Relaxed structures: P-4m2 InGaAs2(112) [zincblende (110)] on Pm-3m BaSnO3(110)

1 cell of InGaAs2(112) on 2 of BaSnO3(110), with [1-10] along [1-10]; the film is strained by −0.1% and −0.9% in the plane and +0.4% along its normal. The learned potential PET-MAD placed the film on the substrate, for up to three pairs of terminations. DFT then relaxed up to 6 Å on each side of the interface, with the rest of the substrate held and the rest of the film rigid, and the same atoms of each slab alone.

The interface (22 As, 14 Ba, 11 Ga, 11 In, 42 O and 14 Sn atoms), relaxed in r2SCAN+rVV10:
114
Lattice="0 5.8312 0 -8.2465 0 0 0 0 56" pbc="T T F"
O -6.184 4.471 6.571
O -2.061 4.471 6.571
Ba -8.245 5.684 7.579
Ba -4.122 5.684 7.579
O -8.245 2.621 7.723
O -4.122 2.621 7.723
Sn -6.183 2.974 7.82
Sn -2.06 2.974 7.82
O -6.185 1.304 9.018
O -2.061 1.304 9.018
O -6.188 4.23 9.391
O -2.065 4.23 9.391
O -4.124 0.017 10.65
O -0.001 0.017 10.65
Ba -4.126 2.889 10.701
Ba -0.003 2.889 10.701
Sn -6.185 5.826 10.654
Sn -2.062 5.826 10.654
O -6.185 1.458 12.123
O -2.062 1.458 12.123
O -6.185 4.373 12.123
O -2.062 4.373 12.123
Ba -4.123 0 13.581
Ba 0 0 13.581
Sn -6.185 2.916 13.581
O -4.123 2.916 13.581
Sn -2.062 2.916 13.581
O 0 2.916 13.581
O -6.185 1.458 15.038
O -2.062 1.458 15.038
O -6.185 4.373 15.038
O -2.062 4.373 15.038
Sn -6.185 0 16.496
O -4.123 0 16.496
Sn -2.062 0 16.496
O 0 0 16.496
Ba -4.123 2.916 16.496
Ba 0 2.916 16.496
O -6.185 1.458 17.954
O -2.062 1.458 17.954
O -6.185 4.373 17.954
O -2.062 4.373 17.954
Ba -4.123 0 19.412
Ba 0 0 19.412
Sn -6.185 2.916 19.412
O -4.123 2.916 19.412
Sn -2.062 2.916 19.412
O 0 2.916 19.412
O -6.185 1.458 20.87
O -2.062 1.458 20.87
O -6.185 4.373 20.87
O -2.062 4.373 20.87
O -4.12 0.002 22.324
O 0 0.04 22.323
Ba -4.117 2.906 22.286
Ba -0.003 2.907 22.282
Sn -6.183 5.824 22.332
Sn -2.06 5.822 22.336
O -6.21 4.275 23.642
O -2.026 4.31 23.708
O -6.152 1.258 23.99
O -2.089 1.28 23.967
O -8.241 2.767 25.042
O -4.117 2.885 25.014
Sn -6.179 2.936 25.135
Sn -2.054 2.915 25.165
Ba -4.117 5.69 25.385
Ba -0.004 5.704 25.36
O -6.226 4.362 26.522
O -2.026 4.268 26.637
As -4.069 1.92 28.047
As -0.173 1.757 28.153
Ga -2.063 3.342 28.335
In -6.29 3.282 28.409
In -4.192 0.527 30.237
As -2.043 4.886 30.231
Ga -0.082 0.529 30.267
As -6.349 4.896 30.422
As -0.012 1.958 32.291
Ga -6.272 3.407 32.391
In -2.167 3.414 32.38
As -4.303 1.93 32.456
As -6.219 4.869 34.375
Ga -4.234 0.495 34.467
In -0.116 0.513 34.461
As -2.254 4.862 34.553
As -4.189 1.954 36.462
In -6.333 3.429 36.548
As -0.224 1.946 36.641
Ga -2.204 3.411 36.554
As -2.159 4.869 38.55
In -4.303 0.513 38.635
Ga -0.173 0.495 38.642
As -6.44 4.862 38.728
As -0.129 1.954 40.637
Ga -6.39 3.411 40.729
In -2.273 3.429 40.723
As -4.41 1.946 40.815
As -6.345 4.869 42.724
Ga -4.36 0.495 42.816
In -0.242 0.513 42.81
As -2.38 4.862 42.903
As -4.303 1.904 44.849
In -6.428 3.412 44.872
Ga -2.332 3.395 44.881
As -0.335 1.942 44.993
As -2.267 4.877 46.875
Ga -0.287 0.507 47.037
As -6.556 4.872 47.047
In -4.412 0.53 47.121
Ga -6.517 2.996 48.589
In -2.324 3.009 48.655
As -0.182 1.65 49.231
As -4.54 1.873 49.406

The strained slab of P-4m2 InGaAs2(112) [zincblende (110)] alone (22 As, 11 Ga and 11 In atoms), relaxed in r2SCAN+rVV10:
44
Lattice="0 5.8312 0 -8.2465 0 0 0 0 34.56" pbc="T T F"
As -4.063 1.869 6.517
As -0.195 1.635 6.682
In -6.294 2.982 7.251
Ga -2.091 2.988 7.357
In -4.205 0.516 8.793
Ga -0.065 0.501 8.88
As -2.051 4.869 8.885
As -6.344 4.857 9.037
As -0.014 1.934 10.92
Ga -6.268 3.388 11.041
In -2.182 3.385 11.047
As -4.31 1.885 11.065
As -6.224 4.854 13.016
Ga -4.239 0.48 13.108
In -0.121 0.498 13.102
As -2.259 4.846 13.194
As -4.194 1.938 15.104
In -6.338 3.413 15.189
Ga -2.208 3.395 15.195
As -0.229 1.93 15.282
As -2.164 4.854 17.191
In -4.308 0.498 17.276
Ga -0.178 0.48 17.283
As -6.445 4.846 17.369
As -0.134 1.938 19.278
Ga -6.395 3.395 19.37
In -2.278 3.413 19.364
As -4.415 1.93 19.457
As -6.35 4.854 21.366
Ga -4.365 0.48 21.457
In -0.247 0.498 21.451
As -2.385 4.846 21.544
As -4.309 1.889 23.491
In -6.433 3.397 23.513
Ga -2.337 3.379 23.522
As -0.34 1.926 23.634
As -2.272 4.861 25.517
Ga -0.292 0.492 25.678
As -6.561 4.857 25.688
In -4.418 0.514 25.762
Ga -6.522 2.98 27.23
In -2.329 2.993 27.296
As -0.187 1.635 27.873
As -4.545 1.857 28.047
